Relaxed point defects in CuMg14AlO16 (Pmmm)

Each is one defect in a periodic cell, named by the atoms that it adds and removes. Nearby atoms may have rearranged, and its site needn't be the most stable one. Unless it was free, the lattice is the bulk crystal's, which may come from another functional.

One O vacancy (Al4Cu4Mg56O63, charge +2), relaxed in r2SCAN:
127
Lattice="8.3523 8.4042 0 8.3523 -8.4042 0 8.3523 0 -8.4683" pbc="T T T"
O 16.738 -6.35 -8.467
O 12.494 2.056 -8.467
O 14.619 -6.313 -6.351
Mg 14.616 -4.201 -6.367
Mg 18.792 -4.202 -6.361
Mg 8.349 -2.075 -6.36
O 10.439 -2.064 -6.357
Mg 12.529 -2.076 -6.361
O 14.611 -2.089 -6.352
Mg 16.702 -2.085 -6.387
O 18.791 -2.096 -6.353
Mg 20.88 -2.085 -6.386
Mg 14.616 0.001 -6.393
Mg 18.793 0.001 -6.393
Mg 22.968 0.001 -6.392
Mg 8.349 2.078 -6.359
O 10.439 2.065 -6.356
Mg 12.529 2.078 -6.36
O 14.612 2.09 -6.351
Mg 16.702 2.087 -6.386
O 18.791 2.097 -6.352
Mg 20.88 2.086 -6.386
Mg 14.616 4.202 -6.367
Mg 18.792 4.203 -6.361
O 14.619 6.314 -6.352
O 12.525 -4.185 -6.325
O 16.708 -4.218 -6.325
Mg 10.44 0.001 -6.266
O 12.525 4.187 -6.325
O 16.708 4.22 -6.326
O 8.351 0.002 -6.062
O 12.528 0.002 -6.063
O 16.699 0.002 -6.081
O 20.886 0.002 -6.08
Mg 18.792 -2.103 -4.258
Al 16.682 0 -4.25
O 18.791 0.001 -4.257
Mg 18.792 2.105 -4.257
O 12.529 -6.415 -4.239
Mg 14.616 -6.296 -4.234
O 10.439 -4.201 -4.234
Mg 12.529 -4.203 -4.234
O 14.615 -4.201 -4.234
Mg 16.7 -4.202 -4.234
Mg 10.44 -2.102 -4.212
Mg 14.616 -2.106 -4.234
O 8.351 -1.989 -4.229
O 12.529 -1.99 -4.229
O 16.704 -1.989 -4.241
Al 4.197 -0.001 -4.249
O 6.263 0.001 -4.234
Al 8.33 0.001 -4.219
O 10.439 0.002 -4.211
Al 12.548 -0.001 -4.22
O 14.615 0.001 -4.234
O 8.351 1.99 -4.227
O 12.529 1.989 -4.228
O 16.704 1.99 -4.239
Mg 10.44 2.106 -4.211
Mg 14.616 2.108 -4.234
O 10.439 4.203 -4.234
Mg 12.529 4.202 -4.234
O 14.615 4.203 -4.234
Mg 16.7 4.202 -4.235
Mg 14.616 6.298 -4.234
O 12.529 6.414 -4.24
O 4.175 0 -2.406
O 8.347 0.001 -2.388
O 12.533 0 -2.39
O 16.704 0 -2.407
Mg 18.792 -0.001 -2.201
O 10.439 -6.34 -2.112
Mg 6.264 -4.201 -2.101
O 8.355 -4.218 -2.144
Mg 10.44 -4.202 -2.108
O 12.525 -4.217 -2.143
Mg 4.177 -2.076 -2.108
O 6.26 -2.089 -2.117
Mg 8.35 -2.085 -2.082
O 10.439 -2.097 -2.117
Mg 12.528 -2.084 -2.082
O 14.619 -2.09 -2.117
Mg 16.701 -2.076 -2.109
Mg 6.264 0.001 -2.075
Mg 10.44 0 -2.075
Mg 14.616 0.001 -2.076
Mg 4.176 2.078 -2.107
O 6.259 2.09 -2.117
Mg 8.349 2.088 -2.081
O 10.438 2.096 -2.116
Mg 12.528 2.087 -2.082
O 14.618 2.091 -2.116
Mg 16.701 2.078 -2.108
Mg 6.264 4.202 -2.101
O 8.355 4.221 -2.143
Mg 10.44 4.202 -2.108
O 12.525 4.219 -2.143
O 10.439 6.339 -2.112
Mg 10.44 -6.256 0
Mg 4.178 -4.198 0
O 6.262 -4.201 0
Mg 8.347 -4.205 0
O 10.439 -4.214 0
O 8.353 -2.173 -0.001
O 12.527 -2.17 -0.001
O 4.142 -2.055 -0.001
Mg 6.273 -2.063 0
Mg 10.439 -2.076 -0.001
Mg 14.607 -2.063 0
Cu 0.142 0.001 0
Cu 4.03 0.001 0
O 6.238 0.001 0
Cu 8.345 0.001 0
O 10.443 0.001 0
Cu 12.537 0.001 0
O 14.64 0.001 0
Mg 6.273 2.065 0
Mg 10.439 2.078 0
Mg 14.607 2.066 0
O 8.352 2.175 0.001
O 12.527 2.171 0.001
Mg 4.178 4.199 0
O 6.262 4.204 0
Mg 8.347 4.208 0
O 10.439 4.217 0
Mg 10.44 6.259 -0.001
O 8.385 6.352 -0.001

One interstitial O atom (Al4Cu4Mg56O65, charge -2), loosely relaxed in r2SCAN:
129
Lattice="8.3523 8.4042 0 8.3523 -8.4042 0 8.3523 0 -8.4683" pbc="T T T"
Mg 14.639 -6.332 -8.453
Mg 10.444 -2.057 -8.46
Mg 22.959 -2.088 -8.462
Cu 20.874 -0.002 -8.465
Mg 10.459 2.088 -8.45
Mg 16.711 4.216 -8.467
Cu 8.291 -0.078 -8.093
Mg 10.702 0.022 -6.507
O 14.459 6.169 -6.495
Mg 16.766 -6.186 -6.437
Mg 14.622 -4.198 -6.379
Mg 18.839 -4.151 -6.396
O 10.501 -2.09 -6.353
Mg 12.568 -2.101 -6.407
O 14.637 -2.082 -6.364
Mg 16.71 -2.07 -6.417
O 18.778 -2.071 -6.364
Mg 20.858 -2.086 -6.401
Mg 14.64 0.013 -6.419
Mg 18.774 0.012 -6.42
Mg 22.852 -0.021 -6.354
Mg 12.596 2.148 -6.415
O 14.646 2.098 -6.362
Mg 16.713 2.09 -6.423
O 18.778 2.092 -6.371
Mg 20.864 2.093 -6.376
O 10.62 2.266 -6.357
Mg 14.619 4.214 -6.381
Mg 18.799 4.211 -6.368
O 14.617 -6.303 -6.342
O 12.549 -4.195 -6.323
O 16.717 -4.154 -6.319
Mg 8.33 -2.085 -6.261
O 8.935 0.429 -6.295
O 12.541 4.221 -6.31
O 16.716 4.169 -6.338
O 12.627 0.012 -6.054
O 16.702 0.006 -6.073
O 20.794 0.015 -6.065
O 7.42 -0.757 -5.186
Al 8.627 0.193 -4.463
O 10.508 -4.265 -4.251
Mg 6.332 -1.991 -4.25
O 8.401 2.089 -4.268
Mg 10.526 2.18 -4.291
Mg 10.424 -6.289 -4.229
O 12.426 -6.308 -4.241
Mg 14.575 -6.325 -4.23
Mg 12.535 -4.233 -4.239
O 14.629 -4.192 -4.247
Mg 16.718 -4.183 -4.24
Mg 10.485 -2.161 -4.234
Mg 14.631 -2.096 -4.239
Mg 18.782 -2.093 -4.227
O 12.565 -1.988 -4.243
O 16.706 -1.979 -4.241
O 10.55 0.028 -4.24
Al 12.554 0.014 -4.23
O 14.654 0.005 -4.229
Al 16.697 0.012 -4.232
O 18.751 0.01 -4.239
Al 20.771 0.03 -4.181
O 12.575 2.001 -4.229
O 16.703 1.99 -4.238
Mg 14.626 2.11 -4.229
Mg 16.727 4.124 -4.22
O 10.457 4.241 -4.234
O 14.618 4.178 -4.232
Mg 12.566 4.273 -4.243
O 12.477 6.4 -4.224
O 8.585 -2.415 -4.096
O 5.777 0.209 -3.992
O 8.406 0.027 -2.569
O 12.565 0.009 -2.408
O 16.696 0.004 -2.396
O 3.98 0.004 -2.319
O 12.544 -4.186 -2.174
Mg 8.393 -2.088 -2.177
O 8.365 4.216 -2.178
O 12.54 4.212 -2.167
O 10.417 -6.296 -2.112
O 8.354 -4.266 -2.116
Mg 6.286 -4.185 -2.121
Mg 10.442 -4.2 -2.117
O 6.274 -2.068 -2.137
O 10.497 -2.073 -2.112
Mg 12.545 -2.078 -2.086
O 14.63 -2.085 -2.131
Mg 4.164 -2.05 -2.09
Mg 6.292 0.03 -2.136
Mg 10.457 0.008 -2.109
Mg 14.638 0.004 -2.052
Mg 4.158 2.082 -2.096
O 6.283 2.134 -2.11
Mg 8.371 2.088 -2.125
O 10.469 2.112 -2.146
Mg 12.552 2.095 -2.083
O 14.625 2.088 -2.115
Mg 6.275 4.203 -2.107
Mg 10.45 4.222 -2.108
Mg 8.352 6.333 -2.06
O 10.413 6.306 -2.12
Mg 8.355 -6.327 -2.031
Mg 2.021 0.013 -2.028
Cu 4.249 0.024 -0.129
Cu 8.362 0.003 -0.088
O 8.366 -6.168 -0.006
Mg 4.191 -4.197 -0.014
O 6.275 -4.194 -0.004
Mg 8.369 -4.184 -0.047
O 10.453 -4.168 -0.022
Mg 12.543 -4.179 -0.021
O 4.198 -2.217 -0.007
O 8.361 -2.187 -0.037
O 12.503 -2.188 -0.042
Mg 6.279 -2.071 -0.044
Mg 10.447 -2.063 -0.038
O 2.188 0.009 -0.042
O 6.3 0.013 -0.027
O 10.427 0.02 -0.031
O 14.593 0.006 -0.008
Mg 6.282 2.101 -0.036
Mg 10.45 2.093 -0.018
O 4.21 2.242 -0.021
O 8.372 2.208 -0.036
O 12.535 2.215 -0.004
O 6.283 4.19 -0.042
O 10.452 4.208 -0.012
O 8.363 6.21 -0.004

One interstitial Mg atom (Al4Cu4Mg57O64, charge +2), loosely relaxed in r2SCAN:
129
Lattice="8.3523 8.4042 0 8.3523 -8.4042 0 8.3523 0 -8.4683" pbc="T T T"
O 16.693 -6.212 -8.45
O 18.769 -4.198 -8.451
Cu 8.356 0.005 -8.455
O 18.781 0.004 -8.456
O 22.95 0.002 -8.453
Mg 18.776 2.068 -8.452
Mg 22.944 2.07 -8.454
O 14.59 -4.192 -8.445
Mg 16.679 -4.199 -8.438
O 12.488 -2.156 -8.402
O 16.671 -2.164 -8.446
O 20.858 -2.207 -8.443
Mg 14.617 -2.114 -8.436
Mg 18.775 -2.059 -8.439
Mg 22.941 -2.064 -8.445
O 10.512 -0.016 -8.407
O 14.423 -0.024 -8.372
Cu 16.653 -0.006 -8.433
Cu 20.866 0.007 -8.45
Mg 10.407 2.098 -8.429
O 16.676 2.168 -8.443
O 20.858 2.22 -8.45
Mg 12.501 4.217 -8.416
O 14.591 4.199 -8.442
Mg 16.683 4.203 -8.447
O 18.761 4.2 -8.444
Mg 20.853 4.207 -8.447
O 16.673 6.21 -8.445
Mg 18.706 6.272 -8.449
O 12.493 2.204 -8.277
Mg 14.682 2.17 -8.335
Mg 12.387 -0.286 -7.975
Mg 16.67 -6.31 -6.372
Mg 14.605 -4.216 -6.351
Mg 16.687 -2.09 -6.357
Mg 20.853 -2.086 -6.379
Mg 18.77 -0.007 -6.401
Mg 22.942 -0.004 -6.393
Mg 20.855 2.075 -6.392
Mg 18.749 4.191 -6.352
Mg 16.666 6.313 -6.368
O 14.593 -6.314 -6.332
O 12.499 -4.207 -6.29
O 16.675 -4.199 -6.283
Mg 18.758 -4.193 -6.336
Mg 12.506 -2.199 -6.265
O 10.419 -2.087 -6.319
O 14.583 -2.093 -6.309
O 18.762 -2.091 -6.327
Mg 10.314 0.013 -6.303
Mg 14.653 0.001 -6.299
O 10.401 2.089 -6.301
Mg 12.497 2.15 -6.271
O 14.605 2.093 -6.292
Mg 16.693 2.086 -6.347
O 18.759 2.09 -6.339
O 12.5 4.211 -6.267
Mg 14.591 4.222 -6.32
O 16.677 4.199 -6.284
O 14.594 6.311 -6.326
O 12.488 -0.017 -6.086
O 20.855 -0.011 -6.063
O 8.313 0.001 -6.049
O 16.685 0 -6.041
O 12.486 -6.425 -4.281
Mg 12.507 -4.095 -4.27
Al 20.828 -0.043 -4.259
Mg 18.723 2.095 -4.28
Mg 14.595 -6.307 -4.249
O 10.425 -4.202 -4.213
O 14.576 -4.199 -4.214
Mg 16.676 -4.202 -4.209
Mg 10.396 -2.094 -4.201
Mg 14.612 -2.09 -4.192
Mg 18.761 -2.114 -4.218
O 8.324 -1.988 -4.214
O 12.499 -1.983 -4.225
O 16.681 -1.985 -4.208
O 6.247 -0.009 -4.221
Al 8.34 0.002 -4.228
O 10.42 0.001 -4.228
Al 12.506 0 -4.213
O 14.568 0.001 -4.219
Al 16.715 -0.006 -4.208
O 18.767 -0.003 -4.227
O 8.319 1.985 -4.21
O 12.502 1.973 -4.22
O 16.682 1.987 -4.215
Mg 10.406 2.11 -4.195
Mg 14.601 2.104 -4.192
O 10.41 4.199 -4.204
Mg 12.498 4.214 -4.204
O 14.591 4.202 -4.206
Mg 16.674 4.205 -4.212
Mg 14.587 6.284 -4.241
O 12.498 6.386 -4.24
O 4.11 -0.148 -2.451
Mg 12.331 -5.976 -2.422
O 8.355 -0.002 -2.394
O 12.501 -0.002 -2.393
O 16.695 0.004 -2.382
O 12.489 -4.11 -2.17
Mg 6.399 -0.105 -2.189
Mg 8.325 -6.315 -2.06
O 10.41 -6.287 -2.127
Mg 6.243 -4.211 -2.079
O 8.322 -4.192 -2.139
Mg 14.604 -4.172 -2.078
Mg 10.362 -4.138 -2.068
O 6.247 -2.101 -2.098
Mg 8.345 -2.1 -2.059
O 10.406 -2.08 -2.102
O 14.594 -2.082 -2.101
Mg 2.056 -0.007 -2.063
O 6.214 2.098 -2.125
Mg 8.339 2.092 -2.065
O 10.415 2.091 -2.101
O 14.597 2.093 -2.104
O 8.319 4.194 -2.135
Mg 10.406 4.192 -2.08
O 12.503 4.206 -2.133
Mg 8.321 6.323 -2.058
O 10.406 6.303 -2.088
Mg 12.495 6.261 -2.091
Mg 12.501 -2.049 -2.039
Mg 10.425 0.004 -2.047
Mg 14.595 0.006 -2.048
Mg 12.507 2.076 -2.05
Cu 4.692 0.96 -1.099

One interstitial Al atom (Al5Cu4Mg56O64, charge +3), loosely relaxed in r2SCAN:
129
Lattice="8.3523 8.4042 0 8.3523 -8.4042 0 8.3523 0 -8.4683" pbc="T T T"
Cu 20.897 0.017 -8.453
Mg 14.561 -6.259 -8.445
Mg 12.545 -4.177 -8.439
O 14.626 -4.189 -8.432
Mg 16.708 -4.184 -8.449
O 18.789 -4.198 -8.43
O 16.712 -2.21 -8.425
O 20.888 -2.159 -8.438
O 12.545 -2.137 -8.43
Mg 22.954 -2.069 -8.425
Mg 14.637 -2.042 -8.442
Mg 18.791 -2.044 -8.442
Cu 12.526 0.032 -8.422
O 14.657 0.028 -8.446
Cu 16.72 0.027 -8.436
O 18.78 0.029 -8.444
O 23.062 0.045 -8.402
O 10.289 0.055 -8.362
Mg 10.475 2.133 -8.431
Mg 14.637 2.096 -8.423
Mg 18.793 2.101 -8.431
O 12.519 2.189 -8.421
O 20.89 2.216 -8.42
O 16.714 2.257 -8.426
Mg 12.529 4.229 -8.429
O 14.619 4.234 -8.441
Mg 16.706 4.236 -8.403
O 18.801 4.243 -8.43
Mg 10.559 -2.144 -8.312
O 16.69 6.269 -8.262
O 16.696 -6.242 -8.233
Mg 8.241 0.237 -8.009
Mg 20.874 -2.062 -6.363
Mg 16.709 -2.016 -6.386
Mg 14.629 0.045 -6.39
Mg 18.796 0.04 -6.382
Mg 16.707 2.124 -6.372
Mg 20.859 2.125 -6.356
O 14.754 -6.281 -6.302
Al 16.712 -6.184 -6.261
O 16.706 -4.305 -6.275
Mg 10.448 -4.192 -6.31
O 12.543 -4.177 -6.273
Mg 14.599 -4.151 -6.344
Mg 18.818 -4.149 -6.339
Mg 8.351 -2.138 -6.265
O 10.456 -2.057 -6.282
Mg 12.553 -2.053 -6.336
O 14.626 -2.065 -6.328
O 18.787 -2.067 -6.32
Mg 10.506 0.022 -6.294
Mg 22.879 0.009 -6.303
O 10.305 2.127 -6.294
Mg 12.559 2.122 -6.346
O 14.618 2.125 -6.315
O 18.799 2.126 -6.317
O 12.521 4.217 -6.273
Mg 14.614 4.224 -6.327
O 16.709 4.229 -6.256
O 14.612 6.35 -6.295
O 16.709 0.047 -6.053
O 8.342 0.146 -6.102
O 12.528 0.047 -6.037
O 20.883 0.047 -6.046
Mg 14.567 -2.062 -4.274
O 16.691 -1.97 -4.284
Al 16.696 0.075 -4.252
O 8.353 2.044 -4.34
O 12.543 -6.381 -4.215
Mg 10.446 -6.249 -4.238
Mg 8.352 -4.189 -4.196
O 10.442 -4.169 -4.195
Mg 12.526 -4.17 -4.199
O 14.63 -4.17 -4.208
Mg 6.263 -2.079 -4.19
Mg 10.454 -2.069 -4.184
Mg 18.808 -2.064 -4.236
O 8.356 -1.921 -4.226
O 12.53 -1.949 -4.211
Al 4.213 0.03 -4.226
O 6.286 0.038 -4.23
Al 8.364 0.023 -4.216
O 10.399 0.041 -4.22
Al 12.574 0.041 -4.201
O 14.609 0.034 -4.221
O 18.798 0.044 -4.211
O 12.527 2.021 -4.21
O 16.707 2.045 -4.229
Mg 6.252 2.132 -4.18
Mg 10.467 2.129 -4.171
Mg 14.616 2.145 -4.212
Mg 8.363 4.144 -4.249
O 10.432 4.231 -4.209
Mg 12.532 4.237 -4.196
O 14.618 4.236 -4.195
O 12.534 6.459 -4.208
Mg 16.498 -2.398 -2.424
O 4.226 0.041 -2.392
O 12.534 0.03 -2.375
O 8.351 0.063 -2.405
O 16.651 0.158 -2.439
Mg 10.634 -8.26 -2.19
O 8.344 4.142 -2.166
O 10.443 -6.277 -2.079
Mg 8.349 -6.248 -2.123
Mg 6.265 -4.163 -2.073
O 8.359 -4.198 -2.113
Mg 10.45 -4.163 -2.068
O 12.525 -4.185 -2.127
Mg 4.204 -2.06 -2.056
O 6.281 -2.058 -2.094
O 10.437 -2.061 -2.095
Mg 12.519 -2.056 -2.05
O 14.597 -2.084 -2.118
Mg 14.602 0.034 -2.056
O 6.273 2.115 -2.097
O 10.439 2.119 -2.097
O 14.625 2.128 -2.071
Mg 6.211 4.172 -2.056
Mg 10.461 4.212 -2.066
O 12.533 4.235 -2.123
O 10.449 6.331 -2.125
Mg 8.359 -2.042 -2.032
Mg 6.287 0.031 -2.037
Mg 10.441 0.031 -2.04
Mg 4.207 2.136 -2.046
Mg 8.358 2.09 -1.99
Mg 12.527 2.111 -2.045
Cu 8.986 7.44 -1.13

O in place of one Cu atom (Al4Cu3Mg56O65, charge -1), loosely relaxed in r2SCAN:
128
Lattice="8.3523 8.4042 0 8.3523 -8.4042 0 8.3523 0 -8.4683" pbc="T T T"
O 23.786 -0.431 -8.465
Mg 23.043 -0.005 -6.5
Mg 16.721 6.36 -6.463
O 14.64 -6.292 -6.35
Mg 16.72 -6.348 -6.435
Mg 14.631 -4.187 -6.353
Mg 18.802 -4.206 -6.369
Mg 12.532 -2.079 -6.391
Mg 16.711 -2.082 -6.384
O 18.802 -2.087 -6.352
Mg 20.9 -2.079 -6.4
Mg 10.428 -0.002 -6.436
Mg 14.615 -0.002 -6.382
Mg 18.786 -0.001 -6.371
Mg 12.53 2.075 -6.397
Mg 16.709 2.079 -6.379
Mg 20.897 2.078 -6.404
Mg 14.632 4.184 -6.356
Mg 18.799 4.205 -6.372
O 12.54 -4.199 -6.294
O 16.717 -4.186 -6.3
O 10.457 -2.093 -6.339
O 14.623 -2.085 -6.34
O 10.451 2.093 -6.344
O 14.621 2.079 -6.343
O 18.796 2.083 -6.346
O 12.537 4.199 -6.299
O 16.714 4.18 -6.295
O 14.625 6.291 -6.35
O 8.386 0.008 -6.052
O 16.712 0 -6.057
O 20.897 -0.002 -6.07
O 12.545 -0.001 -6.044
Mg 6.28 -2.092 -4.257
Mg 6.278 2.093 -4.256
O 12.542 -6.411 -4.244
Mg 10.449 -6.31 -4.232
Mg 8.367 -4.199 -4.238
O 10.454 -4.202 -4.234
Mg 12.539 -4.203 -4.235
O 14.628 -4.201 -4.235
Mg 10.449 -2.095 -4.244
Mg 14.633 -2.092 -4.212
O 8.364 -1.992 -4.235
O 12.543 -1.995 -4.227
O 16.715 -1.992 -4.235
O 6.285 0.001 -4.245
Al 8.345 -0.002 -4.248
O 10.464 -0.001 -4.226
Al 12.536 -0.001 -4.221
O 14.637 0 -4.224
Al 16.698 -0.002 -4.225
O 18.818 -0.001 -4.244
Al 20.887 -0.001 -4.249
O 8.362 1.993 -4.234
O 12.541 1.994 -4.226
O 16.715 1.993 -4.235
Mg 10.449 2.094 -4.239
Mg 14.631 2.093 -4.217
Mg 8.367 4.204 -4.233
O 10.454 4.202 -4.237
Mg 12.539 4.202 -4.236
O 14.628 4.204 -4.236
Mg 10.449 6.309 -4.228
O 12.542 6.409 -4.245
O 4.191 -0.002 -2.427
O 8.359 -0.002 -2.416
O 12.545 -0.003 -2.4
O 16.738 0.006 -2.422
O 8.366 -4.186 -2.172
O 12.538 -4.206 -2.172
O 8.362 4.18 -2.177
O 12.54 4.205 -2.176
O 10.451 -6.312 -2.127
Mg 6.279 -4.186 -2.118
Mg 10.45 -4.206 -2.103
Mg 4.178 -2.077 -2.08
O 6.269 -2.084 -2.129
Mg 8.358 -2.081 -2.087
O 10.448 -2.088 -2.121
Mg 12.547 -2.078 -2.072
O 14.624 -2.111 -2.118
Mg 6.262 -0.002 -2.089
Mg 10.434 -0.002 -2.101
Mg 4.179 2.076 -2.074
O 6.27 2.08 -2.131
Mg 8.358 2.08 -2.092
O 10.444 2.082 -2.126
Mg 12.546 2.079 -2.067
O 14.64 2.115 -2.124
Mg 6.28 4.186 -2.115
Mg 10.447 4.205 -2.099
O 10.456 6.311 -2.133
Mg 8.368 -6.348 -2.037
Mg 2.074 -0.002 -2.034
Mg 14.691 -0.002 -1.972
Mg 8.368 6.361 -2.007
Mg 6.308 -6.174 -0.003
O 8.357 -6.153 -0.001
Mg 4.163 -4.187 -0.002
O 6.268 -4.162 -0.001
Mg 8.375 -4.186 -0.002
O 10.451 -4.189 -0.002
O 4.186 -2.226 -0.003
O 8.355 -2.201 -0.003
O 12.565 -2.221 -0.003
Mg 2.083 -2.053 -0.002
Mg 6.259 -2.077 0
Mg 10.441 -2.095 -0.002
O 2.147 -0.002 -0.002
Cu 4.167 0.001 -0.001
O 6.227 -0.003 -0.001
Cu 8.283 -0.007 -0.002
O 10.354 -0.009 -0.002
Cu 12.269 0.036 -0.003
O 14.102 0.379 -0.004
Mg 2.063 2.038 -0.001
Mg 6.259 2.072 -0.002
Mg 10.433 2.099 -0.001
O 4.184 2.225 -0.001
O 8.357 2.184 -0.001
O 12.495 2.261 0
Mg 4.174 4.194 -0.001
O 6.276 4.16 -0.002
Mg 8.384 4.157 -0.002
O 10.457 4.178 -0.002
O 8.443 6.075 -0.002
Mg 6.328 6.182 0

O in place of one Cu atom (Al4Cu3Mg56O65, charge -3), loosely relaxed in r2SCAN:
128
Lattice="8.3523 8.4042 0 8.3523 -8.4042 0 8.3523 0 -8.4683" pbc="T T T"
O 9.196 0.016 -8.467
Mg 10.308 -0.001 -6.716
Mg 16.672 -6.399 -6.496
Mg 12.49 -2.029 -6.458
Mg 12.489 2.032 -6.453
Mg 16.673 6.395 -6.49
Mg 14.599 -4.207 -6.374
Mg 18.768 -4.228 -6.388
O 10.403 -2.08 -6.364
Mg 16.694 -2.09 -6.382
O 18.777 -2.086 -6.35
Mg 20.863 -2.086 -6.389
Mg 18.79 -0.001 -6.378
Mg 22.976 -0.001 -6.432
O 10.402 2.077 -6.363
Mg 16.694 2.091 -6.383
Mg 20.862 2.086 -6.389
Mg 14.598 4.205 -6.373
Mg 18.769 4.226 -6.388
O 14.583 -6.314 -6.337
O 12.505 -4.209 -6.286
O 16.687 -4.186 -6.286
O 14.612 -2.091 -6.338
Mg 14.625 0 -6.344
O 14.611 2.091 -6.338
O 18.776 2.084 -6.349
O 12.505 4.208 -6.287
O 16.686 4.188 -6.286
O 14.584 6.311 -6.337
O 16.69 0.001 -6.058
O 20.858 0.001 -6.052
O 8.278 -0.002 -5.992
O 12.529 0.002 -6.01
Mg 10.417 -2.085 -4.27
O 18.758 0.001 -4.272
Mg 10.417 2.087 -4.269
O 12.499 -6.399 -4.241
Mg 14.599 -6.312 -4.24
O 10.421 -4.201 -4.235
Mg 12.504 -4.202 -4.235
O 14.597 -4.202 -4.235
Mg 16.69 -4.204 -4.236
Mg 14.598 -2.092 -4.23
Mg 18.769 -2.085 -4.2
O 8.338 -2.003 -4.222
O 12.499 -2.004 -4.229
O 16.69 -2.002 -4.248
O 6.226 0 -4.229
Al 8.379 0 -4.231
O 10.407 0.001 -4.197
Al 12.494 0 -4.235
O 14.579 0 -4.241
Al 16.731 0 -4.238
Al 20.847 0 -4.234
O 8.338 2 -4.222
O 12.499 2.005 -4.229
O 16.691 2.001 -4.248
Mg 14.599 2.092 -4.228
Mg 18.77 2.087 -4.2
O 10.421 4.203 -4.235
Mg 12.503 4.203 -4.234
O 14.596 4.202 -4.235
Mg 16.69 4.201 -4.235
Mg 14.598 6.312 -4.239
O 12.499 6.4 -4.24
O 4.177 0.002 -2.459
O 16.631 -0.002 -2.476
O 8.338 -0.001 -2.411
O 12.506 0 -2.417
O 8.334 -4.187 -2.184
O 12.504 -4.196 -2.183
O 8.333 4.188 -2.183
O 12.504 4.195 -2.183
O 10.404 -6.326 -2.106
Mg 10.415 -4.227 -2.082
Mg 14.597 -4.198 -2.097
O 6.261 -2.09 -2.13
Mg 8.343 -2.09 -2.088
O 10.426 -2.085 -2.12
Mg 12.512 -2.086 -2.08
O 14.585 -2.091 -2.131
Mg 6.273 0.001 -2.125
Mg 10.437 0 -2.091
O 6.261 2.092 -2.13
Mg 8.343 2.091 -2.087
O 10.426 2.085 -2.119
Mg 12.511 2.086 -2.081
O 14.584 2.092 -2.131
Mg 10.416 4.227 -2.081
Mg 14.597 4.199 -2.096
O 10.403 6.325 -2.106
Mg 8.321 -6.397 -1.976
Mg 4.138 -2.027 -2.01
Mg 14.624 0.001 -2.037
Mg 4.139 2.032 -2.016
Mg 8.322 6.395 -1.98
Mg 1.955 0.001 -1.753
O 8.251 -6.047 -0.002
O 6.24 -4.194 -0.001
Mg 8.34 -4.172 -0.001
O 10.418 -4.178 -0.001
Mg 12.499 -4.189 0
O 4.205 -2.325 -0.001
O 8.349 -2.218 -0.001
O 12.506 -2.233 -0.001
Mg 6.266 -2.128 0
Mg 10.438 -2.102 -0.001
Mg 14.621 -2.052 0
Mg 1.983 -1.876 -0.001
O 3.03 -0.017 -0.001
Cu 4.781 -0.001 -0.001
O 6.579 0.006 0
Cu 8.538 -0.002 0
O 10.499 0 -0.001
Cu 12.518 0 -0.001
O 14.486 0 -0.001
Mg 1.982 1.88 -0.001
Mg 6.268 2.128 0
Mg 10.437 2.103 0
Mg 14.622 2.052 0
O 8.35 2.219 -0.001
O 12.506 2.23 0
O 4.199 2.316 0
O 6.24 4.193 -0.001
Mg 8.341 4.174 -0.001
O 10.418 4.179 -0.001
Mg 12.5 4.184 0
O 8.255 6.053 -0.001
